Relaxed structures: I222 Ag2BaSnSe4(001) on P63mc CdSe(11-20)

1 cell of Ag2BaSnSe4(001) on 1 of CdSe(11-20), with [100] along [0001]; the film is strained by +0.2% and −1.3% in the plane and +0.7% along its normal. The learned potential PET-MAD placed the film on the substrate, for up to three pairs of terminations. DFT then relaxed up to 6 Å on each side of the interface, with the rest of the substrate held and the rest of the film rigid, and the same atoms of each slab alone.

The interface (12 Ag, 6 Ba, 22 Cd, 46 Se and 6 Sn atoms), relaxed in r2SCAN+rVV10:
92
Lattice="7.0487 0 0 0 7.4971 0 0 0 60.48" pbc="T T F"
Se 0.739 2.359 6.541
Se 4.264 5.131 6.541
Cd 3.142 2.926 7.237
Cd 6.669 4.565 7.236
Cd 7.027 1.241 8.782
Cd 3.5 6.252 8.782
Se 4.348 1.275 8.877
Se 0.823 6.218 8.876
Se 0.837 2.482 10.99
Se 4.361 5.013 10.991
Cd 3.493 2.511 11.057
Cd 7.017 4.984 11.057
Se 4.394 1.25 13.177
Cd 7.047 1.25 13.177
Se 0.87 6.248 13.177
Cd 3.523 6.248 13.177
Se 0.87 2.499 15.341
Cd 3.523 2.499 15.341
Se 4.394 4.998 15.341
Cd 7.047 4.998 15.341
Se 4.394 1.25 17.506
Cd 7.047 1.25 17.506
Se 0.87 6.248 17.506
Cd 3.523 6.248 17.506
Se 0.87 2.499 19.67
Cd 3.523 2.499 19.67
Se 4.394 4.998 19.67
Cd 7.047 4.998 19.67
Se 4.394 1.25 21.834
Cd 7.047 1.25 21.834
Se 0.87 6.248 21.834
Cd 3.523 6.248 21.834
Cd 6.987 4.946 23.91
Se 0.826 2.468 24.036
Cd 3.478 2.514 23.959
Se 4.351 5.011 24.033
Se 0.907 6.283 25.983
Se 4.321 1.258 26.117
Cd 6.969 1.243 26.24
Cd 3.56 6.223 26.297
Cd 6.873 4.721 27.718
Cd 3.268 2.698 28.075
Se 0.689 2.373 28.496
Se 4.408 5.048 28.492
Ag 6.329 7.444 29.954
Se 1.198 5.83 30.064
Se 4.295 1.393 30.203
Sn 2.645 7.394 31.419
Ba 6.17 3.739 31.51
Se 1.22 1.431 32.852
Se 4.079 5.949 32.926
Ag 6.154 7.471 32.975
Se 4.733 2.208 34.217
Ag 2.63 3.674 34.154
Se 0.563 5.188 34.218
Sn 6.165 3.704 35.666
Ba 2.641 7.451 35.667
Se 0.56 2.204 37.122
Se 4.725 5.201 37.125
Ag 2.641 3.704 37.162
Se 4.084 1.451 38.413
Se 1.198 5.951 38.417
Ag 6.17 7.454 38.373
Ba 6.165 3.703 39.87
Sn 2.641 7.452 39.869
Se 1.2 1.453 41.327
Se 4.085 5.953 41.325
Ag 6.165 7.453 41.365
Se 4.723 2.202 42.62
Ag 2.645 3.705 42.576
Se 0.56 5.2 42.616
Sn 6.165 3.704 44.072
Ba 2.641 7.451 44.073
Se 0.56 2.204 45.527
Se 4.725 5.201 45.53
Ag 2.641 3.704 45.568
Se 4.084 1.451 46.819
Se 1.198 5.951 46.822
Ag 6.17 7.454 46.779
Ba 6.165 3.703 48.275
Sn 2.641 7.452 48.274
Se 1.204 1.463 49.716
Se 4.084 5.95 49.717
Ag 6.168 7.455 49.801
Ag 2.647 3.712 50.88
Se 4.761 2.215 51.07
Se 0.523 5.194 51.06
Ba 2.634 7.455 52.329
Sn 6.167 3.708 52.621
Ag 2.652 3.712 53.817
Se 0.673 2.208 53.957
Se 4.627 5.226 53.951

The strained slab of I222 Ag2BaSnSe4(001) alone (12 Ag, 6 Ba, 24 Se and 6 Sn atoms), relaxed in r2SCAN+rVV10:
48
Lattice="7.0487 0 0 0 7.4971 0 0 0 38.4" pbc="T T F"
Se 4.175 1.485 7.217
Se 1.078 5.964 7.21
Ag 6.151 7.472 7.387
Sn 2.631 7.465 8.538
Ba 6.166 3.713 8.823
Se 1.224 1.446 10.091
Se 4.046 5.974 10.072
Ag 6.153 7.465 10.317
Ag 2.636 3.716 11.353
Se 4.718 2.211 11.463
Se 0.55 5.215 11.464
Sn 6.166 3.705 12.895
Ba 2.642 7.452 12.896
Se 0.562 2.206 14.351
Ag 2.642 3.705 14.391
Se 4.726 5.202 14.353
Se 4.086 1.452 15.642
Se 1.2 5.952 15.645
Ag 6.171 7.455 15.602
Ba 6.167 3.704 17.099
Sn 2.642 7.454 17.098
Se 1.202 1.454 18.556
Se 4.086 5.954 18.553
Ag 6.167 7.454 18.593
Se 4.724 2.203 19.848
Ag 2.647 3.706 19.805
Se 0.561 5.201 19.844
Sn 6.166 3.705 21.3
Ba 2.642 7.452 21.301
Se 0.562 2.206 22.756
Ag 2.642 3.705 22.796
Se 4.726 5.202 22.758
Se 4.086 1.452 24.047
Ag 6.171 7.455 24.007
Se 1.2 5.952 24.051
Ba 6.167 3.704 25.504
Sn 2.642 7.454 25.503
Se 1.205 1.464 26.945
Se 4.086 5.951 26.946
Ag 6.169 7.457 27.029
Ag 2.649 3.713 28.109
Se 4.763 2.216 28.299
Se 0.524 5.195 28.289
Ba 2.636 7.456 29.557
Sn 6.168 3.709 29.849
Ag 2.653 3.713 31.045
Se 0.674 2.209 31.185
Se 4.628 5.227 31.18
